Relaxed structures from a DFT study of gaseous SnH3(vinyl); name: trihydrido(vinyl)tin

They can include metastable forms and fragments. An ion may have rearranged or come apart. Learned potentials proposed many of the starting structures.

The neutral form of SnH3(vinyl) (2 C, 6 H and 1 Sn atoms, singlet), relaxed in ωB97X-D3(BJ):
9
pbc="F F F"
Sn -1.199 0.608 0.393
H -1.104 2.031 1.326
H -2.421 -0.384 1.045
H -1.571 0.999 -1.223
C 1.323 -0.632 -0.751
C 0.659 -0.405 0.377
H 0.945 -0.311 -1.718
H 2.28 -1.151 -0.762
H 1.088 -0.755 1.313

The anion of SnH3(vinyl) (2 C, 6 H and 1 Sn atoms, charge -1, doublet), relaxed in ωB97X-D3(BJ):
9
pbc="F F F"
Sn -0.322 -0.8 -1.2
H -1.177 0.364 -2.199
H 1.36 -0.323 -1.383
H -0.229 -2.143 -2.516
C 0.505 0.625 1.557
C -0.529 0.312 0.774
H 0.397 1.025 2.57
H 1.53 0.492 1.209
H -1.535 0.449 1.188
